Relaxed point defects in InGeF7 (P-1)

Each is one defect in a periodic cell, named by the atoms that it adds and removes. Nearby atoms may have rearranged, and its site needn't be the most stable one. Unless it was free, the lattice is the bulk crystal's, which may come from another functional.

F in place of one Ge atom (F113Ge15In16, charge +2, atomic moments summing to 0.9 μB), loosely relaxed in r2SCAN:
144
Lattice="0.0226 -11.0379 0.0021 10.4888 5.5194 -0.001 -0.0688 -1.8242 15.0506" pbc="T T T"
F 3.961 -4.132 0.083
F 9.256 -4.117 0.101
F 9.272 1.409 0.116
F 3.978 1.453 0.12
F 2.58 -8.641 1.133
F 2.979 -5.52 1.116
F 0.186 -4.931 1.298
F 10.285 -2.844 1.273
F 7.579 2.67 1.541
F 8.103 -5.913 1.558
F 5.58 -5.353 1.645
F 7.66 -2.831 1.606
F 2.901 -0.394 1.646
F 5.584 0.151 1.632
F 0.356 -10.896 1.657
Ge 6.548 -6.878 1.693
F 2.374 -2.846 1.7
F 5.149 -2.455 1.726
Ge 1.341 -1.346 1.735
Ge 6.62 -1.344 1.708
F 8.139 -0.333 1.662
F 5.098 -7.985 1.797
F 10.331 3.136 1.827
F 1.098 -6.82 2.208
In 9.062 -4.225 2.443
In 3.953 -4.06 2.471
In 3.919 1.339 2.473
In 9.041 1.495 2.488
F 2.113 -9.817 3.544
F 1.639 -7.199 3.456
F 6.691 -6.91 3.466
F 6.643 -1.385 3.485
F 1.43 -1.339 3.535
F 2.244 -4.618 3.586
F 7.337 -4.377 3.614
F 7.328 1.176 3.655
F 10.181 0.434 3.85
F 9.97 -5.163 4.022
F 4.793 -5.113 4.025
F 9.361 -2.576 3.992
F 4.1 -8.128 4.104
F 4.045 -2.546 4.105
F 4.753 0.364 4.066
F 9.251 2.96 4.13
In 1.214 -10.708 5.2
In 1.212 -5.05 5.323
In 6.443 -5.143 5.297
In 6.441 0.361 5.316
F 2.877 -6.438 5.532
F 8.239 -0.815 5.503
F 8.178 -6.349 5.638
F 2.972 -0.81 5.618
F 0.21 -6.871 5.801
Ge 9.172 -2.355 5.792
F 2.415 -8.945 5.921
Ge 3.892 -7.914 5.881
F 5.391 -6.884 5.942
F 2.338 -3.295 5.892
F 7.663 -3.332 5.878
Ge 3.893 -2.353 5.893
F 0.145 -1.408 5.931
Ge 9.089 3.156 5.914
F 5.443 -1.41 5.953
F 7.579 2.179 5.976
F 10.217 -3.795 6.119
F 4.876 -3.842 6.198
F 4.925 1.69 6.229
F 10.096 1.653 6.18
F 1.47 -10.824 7.386
F 6.738 -5.218 7.442
F 1.516 -5.254 7.456
F 6.769 0.214 7.457
F 3.689 -7.578 7.636
F 9.009 -2.044 7.566
F 3.703 -2.104 7.656
F 8.954 3.42 7.679
F 0.302 -9.059 8.859
F 5.562 -9.063 8.881
F 0.302 -3.53 8.919
F 5.558 -3.502 8.932
F 2.842 -9.536 9.088
F 5.054 -5.964 9.14
F 8.106 -4.005 9.132
Ge 1.337 -10.525 9.151
F 10.299 -5.995 9.15
Ge 6.58 -4.976 9.229
F 2.85 -4.013 9.183
F 5.047 -0.479 9.17
F 10.29 -0.459 9.162
Ge 6.573 0.52 9.233
F 8.083 1.505 9.171
Ge 1.331 -4.99 9.25
F 2.25 -1.019 9.443
F 2.264 -6.536 9.491
F 7.511 -6.521 9.46
F 7.506 -1.023 9.49
In 4.048 -7.73 9.78
In 3.992 -2.218 9.844
In 9.243 -2.229 9.756
In 9.238 3.302 9.856
F 1.183 -10.323 10.942
F 0.407 -7.766 11.046
F 1.172 -4.799 11.025
F 6.433 -4.785 11.007
F 6.399 0.719 11.007
F 5.705 -7.779 11.074
F 0.414 -2.266 11.125
F 5.63 -2.258 11.159
F 3.127 -8.533 11.421
F 9.015 -5.985 11.523
F 3.827 -5.933 11.5
F 3.024 -2.923 11.513
F 8.276 -2.904 11.458
F 3.727 -0.396 11.539
F 8.279 2.54 11.511
F 9.037 -0.386 11.575
In 1.362 -8.79 12.524
In 6.558 -8.714 12.706
In 1.303 -3.199 12.737
In 6.569 -3.201 12.724
F 0.101 -10.463 13.237
F 2.313 -6.969 13.332
Ge 3.838 -5.987 13.267
Ge 9.113 -5.992 13.295
F 0.073 -4.888 13.338
F 5.286 -4.87 13.335
Ge 3.805 -0.427 13.303
Ge 9.08 -0.414 13.334
F 5.257 0.668 13.289
F 4.84 -7.469 13.418
F 10.057 -1.988 13.401
F 2.788 -9.978 13.527
F 7.566 -6.932 13.486
F 2.798 -4.521 13.469
F 8.1 -4.493 13.453
F 4.814 -1.895 13.506
F 2.273 -1.383 13.477
F 7.555 -1.391 13.47
F 10.049 3.532 13.469
F 8.047 1.052 13.557
F 0.804 -8.498 14.667
F 6.364 -8.745 14.955
F 1.219 -3.247 14.99
F 6.487 -3.201 14.959

F in place of one Ge atom (F113Ge15In16, charge -2, atomic moments summing to 0.9 μB), loosely relaxed in r2SCAN:
144
Lattice="0.0226 -11.0379 0.0021 10.4888 5.5194 -0.001 -0.0688 -1.8242 15.0506" pbc="T T T"
F 4.023 -4.159 0.122
F 9.163 -4.167 0.15
F 4.011 1.408 0.124
F 9.222 1.423 0.095
F 2.382 -2.872 1.548
F 0.379 -10.9 1.616
F 2.359 -8.409 1.609
F 2.918 -5.961 1.634
F 8.18 -5.981 1.639
F 0.369 -5.379 1.589
F 5.641 -5.381 1.597
F 7.623 -2.866 1.592
F 2.89 -0.412 1.6
F 8.146 -0.422 1.587
F 5.596 0.133 1.602
F 7.585 2.62 1.556
F 5.121 -7.986 1.743
Ge 1.346 -6.895 1.701
Ge 6.603 -6.905 1.681
F 5.12 -2.477 1.718
F 10.366 -2.471 1.734
Ge 1.338 -1.382 1.69
Ge 6.586 -1.376 1.679
F 10.362 3.035 1.73
In 3.891 -4.149 2.335
In 9.116 1.369 2.323
In 9.148 -4.156 2.364
In 3.861 1.369 2.358
F 1.387 -6.924 3.478
F 6.652 -6.944 3.457
F 1.401 -1.442 3.453
F 6.621 -1.412 3.45
F 2.169 -4.409 3.576
F 7.425 -4.432 3.572
F 7.393 1.087 3.559
F 2.192 -9.966 3.661
F 4.802 -5.087 3.927
F 10.046 0.455 3.917
F 10.08 -5.056 3.974
F 4.046 -2.588 4.04
F 9.25 -2.555 4.044
F 4.782 0.452 3.95
F 9.191 2.935 4.013
F 4.007 -8.079 4.05
In 1.184 -5.127 5.243
In 6.445 -5.131 5.236
In 6.418 0.397 5.241
In 1.189 -10.636 5.359
F 8.173 -0.782 5.448
F 2.962 -6.297 5.524
F 8.191 -6.334 5.545
F 2.974 -0.837 5.507
Ge 3.875 -7.854 5.832
F 5.443 -6.915 5.791
Ge 3.878 -2.366 5.823
Ge 9.068 -2.332 5.828
F 0.136 -1.477 5.765
F 5.435 -1.392 5.836
Ge 9.078 3.135 5.802
F 0.126 -6.87 5.865
F 2.351 -3.345 5.891
F 7.534 -3.314 5.858
F 7.529 2.197 5.859
F 2.346 -8.779 5.953
F 4.889 -3.852 6.126
F 10.066 1.633 6.125
F 10.053 -3.793 6.163
F 4.861 1.698 6.154
F 1.381 -10.93 7.346
F 1.463 -5.271 7.406
F 6.654 -5.289 7.414
F 6.765 0.245 7.404
F 8.773 -1.939 7.535
F 3.823 -7.446 7.568
F 3.777 -2.084 7.57
F 8.903 3.397 7.558
F 0.192 -8.683 8.681
F 3.058 -9.397 8.872
F 5.655 -9.007 8.858
F 0.314 -3.507 8.875
F 5.481 -3.535 8.899
F 10.132 -5.89 9.072
F 2.865 -4.073 9.126
F 8.002 -3.97 9.083
F 8.13 1.524 9.127
F 5.001 -5.971 9.212
Ge 1.32 -4.979 9.204
Ge 6.532 -4.983 9.208
F 5.101 -0.446 9.157
F 10.26 -0.4 9.168
Ge 6.619 0.551 9.197
F 2.243 -6.534 9.455
F 7.455 -6.518 9.46
F 2.191 -1.389 9.484
F 7.553 -0.983 9.501
In 3.976 -7.769 9.798
In 9.305 -2.253 9.785
In 3.949 -2.178 9.84
In 9.331 3.44 9.783
F 1.964 -9.979 10.042
F 1.186 -4.797 10.99
F 6.407 -4.786 10.997
F 6.435 0.749 10.984
F 0.445 -7.766 11.148
F 5.646 -7.781 11.078
F 5.653 -2.257 11.078
F 0.401 -2.314 11.157
F 1.043 -10.425 11.323
F 8.276 -2.939 11.448
F 8.264 2.65 11.393
F 3.099 -8.434 11.544
F 3.771 -5.934 11.602
F 9.055 -5.902 11.623
F 3.114 -3.048 11.564
F 3.786 -0.431 11.603
F 9.057 -0.433 11.577
In 6.586 -8.72 12.646
In 1.321 -8.762 12.699
In 1.342 -3.222 12.701
In 6.555 -3.207 12.666
F 0.081 -4.888 13.319
F 5.291 -4.857 13.32
Ge 9.104 -0.464 13.344
F 5.318 0.658 13.307
F 4.879 -7.476 13.45
F 7.538 -6.949 13.443
Ge 3.85 -5.994 13.368
Ge 9.091 -5.981 13.392
F 7.545 -1.417 13.442
Ge 3.855 -0.453 13.37
F 8.074 1.044 13.432
F 0.029 -10.382 13.494
F 2.847 -10.008 13.535
F 2.313 -6.972 13.492
F 8.029 -4.497 13.496
F 10.079 -1.976 13.483
F 4.868 -1.948 13.465
F 2.317 -1.434 13.487
F 10.066 3.559 13.481
F 2.788 -4.531 13.566
F 6.478 -8.761 14.941
F 6.448 -3.232 14.941
F 1.236 -8.749 14.967
F 1.178 -3.228 14.953

F in place of one Ge atom (F113Ge15In16, charge -4, atomic moments summing to 1 μB), loosely relaxed in r2SCAN:
144
Lattice="0.0226 -11.0379 0.0021 10.4888 5.5194 -0.001 -0.0688 -1.8242 15.0506" pbc="T T T"
F 4.025 -4.115 0.019
F 4.204 1.421 0.006
F 9.23 1.426 0.028
F 2.864 -0.475 1.342
F 2.262 -8.819 1.369
F 2.374 -2.914 1.516
F 0.312 -10.973 1.553
F 5.76 -5.207 1.636
F 10.037 -2.434 1.619
Ge 1.405 -1.355 1.615
F 8.211 -0.451 1.604
F 5.716 0.063 1.559
F 7.771 2.787 1.617
F 5.252 -7.797 1.69
Ge 6.656 -6.797 1.72
F 3.144 -5.884 1.681
F 8.195 -5.815 1.668
F 0.372 -5.244 1.682
F 7.579 -2.921 1.662
Ge 6.629 -1.392 1.709
In 1.447 -7.097 1.805
F 5.131 -2.484 1.771
F 10.438 3.053 1.811
In 3.915 -4.122 2.348
In 9.192 1.345 2.321
In 9.305 -4.116 2.519
F 1.495 -1.287 3.431
F 0.775 -9.162 3.548
F 6.749 -6.794 3.54
F 6.692 -1.383 3.526
F 2.183 -4.214 3.63
F 7.431 1.175 3.556
F 7.487 -4.298 3.7
F 2.931 0.936 3.793
F 1.522 -6.752 3.854
F 4.71 0.141 3.947
F 9.787 -5.484 4.038
F 4.788 -5.025 4.009
F 4.109 -7.805 4.105
F 4.074 -2.53 4.127
F 9.156 -2.39 4.114
F 9.948 0.462 4.062
F 9.313 2.96 4.102
In 1.218 -10.633 4.948
In 6.389 0.374 5.11
In 1.234 -5.179 5.178
In 6.471 -5.193 5.204
F 8.165 -6.411 5.74
F 2.859 -0.897 5.709
F 8.103 -0.791 5.726
Ge 3.889 -7.818 5.818
F 3.05 -6.192 5.834
F 2.353 -8.753 5.893
Ge 3.892 -2.375 5.887
Ge 9.08 -2.333 5.883
F 0.186 -1.336 5.948
F 7.696 2.104 5.946
Ge 9.182 3.143 5.861
F 5.47 -6.865 6.043
F 0.072 -6.823 6.047
F 2.424 -3.411 6.017
F 7.575 -3.321 6.004
F 5.393 -1.353 6.001
F 10.104 -3.81 6.091
F 4.891 1.711 6.064
F 4.962 -3.815 6.208
F 10.258 1.723 6.203
F 1.473 -10.685 7.375
F 6.77 -5.237 7.447
F 6.652 0.306 7.407
F 1.444 -5.277 7.452
F 3.759 -7.689 7.652
F 3.757 -2.115 7.696
F 8.937 -2.123 7.695
F 9.018 3.388 7.669
F 0.308 -9.005 8.876
F 5.579 -9.007 8.881
F 0.313 -3.521 8.912
F 5.567 -3.526 8.905
Ge 1.34 -10.482 9.134
F 2.882 -9.542 9.121
F 5.053 -5.979 9.13
F 10.3 -5.969 9.111
F 2.866 -4.036 9.126
F 8.109 1.493 9.098
Ge 1.339 -4.991 9.201
Ge 6.591 -4.99 9.203
F 8.133 -4.05 9.17
F 10.278 -0.452 9.177
F 5.018 -0.426 9.163
Ge 6.57 0.549 9.166
F 7.501 -6.56 9.441
F 2.241 -1.003 9.401
F 7.475 -1.015 9.408
F 2.258 -6.55 9.452
In 4.025 -7.725 9.801
In 4.003 -2.178 9.843
In 9.243 -2.193 9.829
In 9.257 3.325 9.822
F 1.184 -10.317 10.912
F 6.433 0.723 10.932
F 1.193 -4.826 10.973
F 6.438 -4.836 10.974
F 0.418 -7.824 11.09
F 5.678 -7.814 11.079
F 0.444 -2.304 11.073
F 5.684 -2.323 11.065
F 3.013 -8.459 11.414
F 2.986 -2.991 11.411
F 8.208 -2.92 11.421
F 8.241 2.538 11.41
F 9.086 -6.001 11.479
F 3.841 -5.947 11.509
F 8.978 -0.458 11.509
F 3.797 -0.539 11.564
In 1.318 -8.747 12.72
In 6.551 -8.713 12.74
In 1.297 -3.218 12.734
In 6.543 -3.214 12.751
F 5.356 0.624 13.144
F 0.127 -10.523 13.205
F 7.474 -6.849 13.243
F 0.064 -4.959 13.171
F 5.362 -4.95 13.232
F 2.866 -10.053 13.338
F 2.256 -6.832 13.29
Ge 3.853 -5.983 13.304
Ge 9.103 -6.009 13.286
F 8.156 -4.459 13.319
F 9.95 -2.025 13.35
Ge 9.057 -0.479 13.306
F 9.976 3.454 13.342
F 4.767 -7.545 13.384
F 2.886 -4.442 13.415
F 4.801 -2.095 13.361
F 2.29 -1.46 13.434
F 7.463 -1.372 13.403
Ge 3.874 -0.505 13.377
F 8.082 1.046 13.397
F 1.23 -8.649 14.737
F 6.624 -8.607 14.908
F 1.043 -3.372 14.853
F 6.542 -3.364 14.907
F 9.098 -6.008 15.036

F in place of one In atom (F113Ge16In15, charge -2), loosely relaxed in r2SCAN:
144
Lattice="0.0226 -11.0379 0.0021 10.4888 5.5194 -0.001 -0.0688 -1.8242 15.0506" pbc="T T T"
F 4.033 -4.135 0.094
F 9.3 -4.065 0.091
F 3.951 1.413 0.11
F 9.182 1.359 0.09
F 8.106 -5.869 1.517
F 2.436 -2.855 1.458
F 7.644 -2.838 1.508
F 0.286 -10.976 1.612
F 2.901 -5.94 1.583
F 0.356 -5.389 1.576
F 5.572 -5.395 1.577
F 8.134 -0.387 1.595
F 5.582 0.135 1.573
F 7.627 2.684 1.56
F 10.359 2.973 1.603
F 2.351 -8.422 1.665
F 5.144 -7.996 1.745
Ge 1.349 -6.891 1.711
Ge 6.597 -6.875 1.678
F 5.143 -2.474 1.691
Ge 1.32 -1.413 1.698
Ge 6.592 -1.363 1.676
F 2.82 -0.336 1.691
F 10.365 -2.455 1.771
In 3.881 -4.121 2.375
In 9.111 -4.112 2.359
In 3.906 1.387 2.389
In 9.124 1.396 2.382
F 6.693 -6.891 3.443
F 1.374 -1.63 3.413
F 6.65 -1.418 3.44
F 1.423 -6.893 3.486
F 2.137 -4.393 3.54
F 7.31 -4.337 3.525
F 7.381 1.107 3.572
F 2.437 -9.808 3.934
F 4.78 -5.112 3.939
F 10.03 0.413 3.936
F 0.862 -10.209 3.965
F 9.71 -5.247 3.964
F 4.096 -2.609 4.038
F 4.835 0.446 3.954
F 9.229 2.931 4.032
F 4.08 -8.048 4.092
F 9.238 -2.585 4.063
In 1.208 -5.148 5.234
In 6.447 -5.095 5.235
In 6.451 0.397 5.277
F 8.094 -6.402 5.621
F 3.008 -6.247 5.597
F 2.955 -0.887 5.565
F 8.179 -0.84 5.557
F 5.445 -6.866 5.841
Ge 3.855 -2.328 5.827
Ge 9.176 3.177 5.84
Ge 3.895 -7.846 5.887
F 0.131 -6.871 5.89
F 2.411 -3.439 5.927
F 7.506 -3.293 5.908
Ge 9.11 -2.4 5.865
F 0.119 -1.39 5.884
F 5.449 -1.373 5.895
F 7.676 2.128 5.926
F 2.412 -8.679 6.153
F 4.912 -3.799 6.152
F 10.159 1.638 6.151
F 4.968 1.742 6.181
F 9.981 -3.84 6.258
F 1.528 -10.818 7.481
F 1.479 -5.31 7.462
F 6.674 -5.275 7.463
F 6.759 0.223 7.473
F 8.882 -1.986 7.648
F 3.944 -7.446 7.687
F 3.754 -2.12 7.657
F 8.934 3.383 7.661
F 0.312 -8.999 8.9
F 5.607 -9.045 8.918
F 0.324 -3.522 8.903
F 5.583 -3.49 8.921
F 8.114 -4.025 9.122
Ge 1.356 -10.492 9.152
F 2.891 -9.48 9.157
F 10.277 -5.954 9.235
Ge 1.332 -4.997 9.219
Ge 6.584 -4.973 9.226
F 2.86 -4.038 9.158
F 5.043 -0.448 9.191
F 10.274 -0.441 9.196
Ge 6.584 0.52 9.237
F 8.118 1.468 9.186
F 5.03 -5.905 9.297
F 2.251 -6.545 9.499
F 7.494 -6.529 9.486
F 2.259 -1.008 9.563
F 7.49 -1.026 9.55
In 4.018 -7.734 9.807
In 3.981 -2.208 9.796
In 9.27 -2.232 9.773
In 9.25 3.317 9.789
F 1.203 -10.262 10.948
F 1.18 -4.8 11.003
F 6.48 -4.769 11.014
F 6.412 0.727 11.019
F 0.411 -7.762 11.111
F 5.671 -7.79 11.103
F 0.388 -2.302 11.115
F 5.625 -2.278 11.111
F 8.282 -2.924 11.446
F 3.056 -8.446 11.488
F 3.024 -2.952 11.473
F 8.253 2.596 11.453
F 3.774 -5.959 11.592
F 9.024 -5.963 11.587
F 3.803 -0.419 11.592
F 9.059 -0.406 11.587
In 1.317 -8.731 12.686
In 6.571 -8.728 12.708
In 1.307 -3.21 12.717
In 6.556 -3.201 12.695
F 0.083 -10.402 13.256
F 0.077 -4.885 13.345
F 5.31 -4.877 13.291
F 5.31 0.63 13.32
F 4.845 -7.497 13.434
Ge 3.85 -5.99 13.365
Ge 9.106 -5.98 13.359
F 2.271 -1.396 13.424
F 7.52 -1.399 13.399
Ge 3.836 -0.456 13.366
Ge 9.094 -0.463 13.357
F 2.835 -9.994 13.473
F 2.299 -6.959 13.48
F 7.556 -6.945 13.486
F 2.809 -4.504 13.484
F 8.067 -4.486 13.46
F 4.811 -1.974 13.464
F 10.078 -1.981 13.451
F 8.073 1.046 13.471
F 10.061 3.543 13.454
F 6.422 -8.781 14.93
F 1.24 -3.179 14.939
F 6.46 -3.204 14.919
F 1.208 -8.818 14.962

F in place of one In atom (F113Ge16In15, charge -4), loosely relaxed in r2SCAN:
144
Lattice="0.0226 -11.0379 0.0021 10.4888 5.5194 -0.001 -0.0688 -1.8242 15.0506" pbc="T T T"
F 4.252 -4.09 0.032
F 9.349 -4.037 0.106
F 9.143 1.411 0.078
F 4.028 1.465 0.065
F 2.662 -5.425 1.446
F 2.898 -0.398 1.353
F 2.941 -7.82 1.473
F 7.799 -5.495 1.532
F 2.651 -2.838 1.505
F 0.155 -0.216 1.51
F 5.646 0.108 1.525
F 5.207 -5.782 1.603
F 0.187 -5.535 1.557
F 5.166 -2.363 1.607
F 8.151 -0.342 1.604
F 8.043 3.07 1.642
F 0.248 -8.105 1.719
Ge 6.631 -6.853 1.697
Ge 1.489 -6.787 1.66
F 0.17 -2.791 1.712
F 7.794 -2.81 1.722
Ge 1.465 -1.449 1.684
Ge 6.662 -1.386 1.703
F 5.566 2.693 1.747
In 3.96 1.388 2.316
In 9.173 1.41 2.407
In 9.378 -4.147 2.517
In 4.006 -4.086 2.577
F 2.182 -9.662 3.011
F 5.982 -3.872 3.329
F 1.567 -6.764 3.441
F 1.551 -1.453 3.404
F 6.622 -6.84 3.477
F 6.681 -1.291 3.486
F 7.359 1.247 3.491
F 2.063 -4.225 3.615
F 0.091 -10.214 3.944
F 8.105 -4.862 4.035
F 4.793 0.423 3.956
F 9.997 0.385 3.978
F 4.201 -8.057 4.065
F 4.357 -5.428 4.129
F 3.987 -2.476 4.077
F 9.187 -2.408 4.052
F 9.292 2.946 4.056
In 6.337 -5.095 5.033
In 1.225 -5.177 5.213
In 6.466 0.368 5.175
F 8.193 -0.753 5.631
F 2.899 -0.85 5.704
Ge 3.917 -7.934 5.833
F 7.937 -6.614 5.758
F 2.835 -6.447 5.751
Ge 9.058 -2.385 5.844
F 2.552 -8.98 5.884
F 0.121 -6.891 5.915
F 7.418 -3.167 5.853
Ge 3.822 -2.29 5.867
F 0.053 -1.323 5.94
F 5.402 -1.318 5.947
F 7.787 1.955 5.937
Ge 9.177 3.153 5.862
F 5.347 -6.807 5.987
F 2.417 -3.441 6.016
F 4.89 -3.762 6.11
F 10.256 1.668 6.158
F 5.117 1.756 6.164
F 9.861 -3.834 6.327
F 6.708 -5.18 7.393
F 1.532 -10.803 7.521
F 1.468 -5.321 7.496
F 6.765 0.191 7.504
F 3.805 -7.69 7.687
F 3.761 -2.126 7.718
F 8.87 -1.956 7.672
F 8.978 3.276 7.717
F 0.369 -8.996 8.936
F 5.659 -9.046 8.921
F 5.585 -3.501 8.916
F 0.382 -3.527 8.954
Ge 6.606 -4.986 9.149
F 8.148 -4.035 9.105
Ge 1.376 -10.52 9.196
F 2.95 -9.582 9.248
F 5.067 -5.974 9.169
Ge 1.368 -5.018 9.244
F 2.912 -4.087 9.184
F 5.048 -0.45 9.23
F 10.297 -0.445 9.245
Ge 6.61 0.496 9.243
F 8.168 1.408 9.233
F 10.283 -5.96 9.266
F 7.529 -6.536 9.424
F 2.278 -6.576 9.512
F 2.238 -1.059 9.593
F 7.479 -1.063 9.595
In 9.28 -2.249 9.748
In 4.052 -7.765 9.788
In 4.005 -2.224 9.816
In 9.269 3.297 9.805
F 6.499 -4.804 10.935
F 1.213 -10.279 10.983
F 1.237 -4.839 11.03
F 6.424 0.729 11.022
F 0.404 -7.776 11.136
F 5.696 -7.795 11.087
F 5.642 -2.328 11.129
F 0.389 -2.36 11.159
F 8.297 -2.94 11.427
F 8.246 2.607 11.449
F 3.05 -8.413 11.475
F 3.022 -2.958 11.468
F 3.85 -5.965 11.573
F 9.082 -6.007 11.612
F 3.834 -0.478 11.575
F 9.055 -0.422 11.579
In 1.341 -8.71 12.714
In 6.587 -8.718 12.719
In 6.611 -3.224 12.708
In 1.342 -3.254 12.755
F 5.437 -4.923 13.197
F 0.16 -10.444 13.262
F 0.113 -4.963 13.303
F 5.35 0.611 13.272
F 2.871 -10.025 13.397
F 4.862 -7.562 13.4
Ge 3.935 -5.994 13.352
Ge 9.167 -6.001 13.394
F 2.935 -4.48 13.445
F 8.16 -4.487 13.411
F 7.504 -1.379 13.378
Ge 3.878 -0.485 13.35
Ge 9.094 -0.472 13.351
F 8.115 1.066 13.425
F 2.354 -6.911 13.46
F 7.595 -6.943 13.496
F 4.86 -2.001 13.477
F 10.039 -2.005 13.465
F 2.321 -1.438 13.455
F 10.097 3.506 13.493
F 6.499 -8.81 14.932
F 1.261 -8.742 14.878
F 1.235 -3.386 14.895
F 6.629 -3.282 14.921

F in place of one In atom (F113Ge16In15, charge -1, atomic moments summing to 0.9 μB), loosely relaxed in r2SCAN:
144
Lattice="0.0226 -11.0379 0.0021 10.4888 5.5194 -0.001 -0.0688 -1.8242 15.0506" pbc="T T T"
F 4.018 -4.143 0.102
F 9.302 -4.083 0.087
F 3.938 1.416 0.105
F 9.198 1.368 0.104
F 7.617 -2.865 1.522
F 2.431 -2.842 1.482
F 2.928 -5.974 1.623
F 8.148 -5.892 1.55
F 0.378 -5.393 1.588
F 5.614 -5.363 1.588
F 8.151 -0.414 1.604
F 5.614 0.153 1.562
F 7.615 2.674 1.568
F 10.358 2.999 1.632
F 0.315 -10.939 1.671
F 5.135 -7.959 1.724
Ge 1.36 -6.899 1.733
Ge 6.612 -6.865 1.678
F 5.124 -2.453 1.709
Ge 1.324 -1.402 1.71
Ge 6.595 -1.367 1.675
F 2.829 -0.325 1.743
F 2.335 -8.462 1.751
F 10.366 -2.454 1.78
In 9.116 -4.107 2.335
In 3.959 1.398 2.346
In 3.886 -4.126 2.36
In 9.127 1.389 2.367
F 6.676 -6.9 3.446
F 1.369 -1.607 3.437
F 6.647 -1.415 3.443
F 1.411 -6.897 3.512
F 2.153 -4.397 3.55
F 7.384 -4.378 3.557
F 7.39 1.112 3.575
F 4.801 -5.077 3.944
F 4.831 0.449 3.939
F 10.028 0.425 3.939
F 2.484 -9.942 4.037
F 9.767 -5.221 4.002
F 4.054 -2.578 4.048
F 9.243 2.943 4.043
F 0.879 -10.24 4.069
F 4.06 -8.056 4.07
F 9.254 -2.595 4.068
In 1.2 -5.149 5.23
In 6.454 -5.093 5.246
In 6.456 0.395 5.266
F 8.186 -0.829 5.549
F 8.116 -6.39 5.605
F 3.008 -6.26 5.588
F 2.902 -0.893 5.602
Ge 3.85 -2.346 5.835
Ge 9.164 3.171 5.843
Ge 3.906 -7.84 5.864
F 0.138 -6.886 5.896
F 5.447 -6.87 5.857
F 2.395 -3.432 5.932
F 7.498 -3.271 5.905
Ge 9.103 -2.389 5.868
F 0.124 -1.376 5.888
F 5.411 -1.356 5.882
F 7.657 2.143 5.929
F 2.395 -8.717 6.038
F 4.908 -3.804 6.155
F 4.94 1.733 6.159
F 10.155 1.651 6.153
F 9.963 -3.851 6.253
F 1.513 -10.71 7.434
F 6.699 -5.261 7.446
F 1.472 -5.307 7.451
F 6.737 0.231 7.456
F 3.746 -2.113 7.646
F 8.886 -1.987 7.645
F 8.951 3.405 7.649
F 3.848 -7.506 7.658
F 0.294 -9 8.898
F 5.572 -9.04 8.902
F 0.307 -3.524 8.894
F 5.559 -3.504 8.91
F 2.867 -9.471 9.148
F 2.847 -4.023 9.144
F 8.1 -4.008 9.124
Ge 1.343 -10.477 9.163
F 10.295 -5.963 9.177
F 5.038 -5.938 9.229
Ge 1.325 -4.991 9.214
Ge 6.58 -4.973 9.218
F 5.035 -0.448 9.177
F 10.273 -0.444 9.189
Ge 6.569 0.534 9.225
F 8.09 1.499 9.158
F 2.253 -6.536 9.488
F 7.505 -6.522 9.469
F 2.263 -0.99 9.467
F 7.488 -1.005 9.534
In 4.014 -7.722 9.823
In 3.985 -2.203 9.806
In 9.254 -2.214 9.795
In 9.25 3.323 9.8
F 1.197 -10.289 10.951
F 1.172 -4.797 10.997
F 6.45 -4.785 11.001
F 6.4 0.737 11.006
F 0.41 -7.783 11.11
F 5.68 -7.784 11.095
F 0.412 -2.283 11.093
F 5.635 -2.282 11.104
F 3.048 -8.459 11.484
F 3.025 -2.96 11.466
F 8.275 -2.938 11.453
F 8.267 2.579 11.454
F 3.776 -5.962 11.587
F 9.039 -5.964 11.571
F 3.796 -0.434 11.573
F 9.062 -0.424 11.592
In 1.315 -8.73 12.7
In 6.573 -8.729 12.703
In 1.303 -3.213 12.708
In 6.554 -3.208 12.698
F 0.084 -10.401 13.264
Ge 9.11 -5.983 13.348
F 0.073 -4.879 13.348
F 5.302 -4.877 13.297
F 5.303 0.633 13.314
F 4.846 -7.495 13.433
Ge 3.848 -5.991 13.365
F 2.279 -1.409 13.418
F 7.536 -1.418 13.422
Ge 3.836 -0.46 13.352
Ge 9.097 -0.467 13.366
F 10.067 3.54 13.439
F 2.832 -10.005 13.459
F 2.299 -6.961 13.479
F 7.562 -6.946 13.467
F 2.801 -4.506 13.489
F 8.068 -4.495 13.458
F 4.821 -1.967 13.463
F 10.094 -1.979 13.47
F 8.064 1.031 13.472
F 6.446 -8.759 14.933
F 6.458 -3.222 14.925
F 1.247 -8.842 14.991
F 1.237 -3.151 14.962
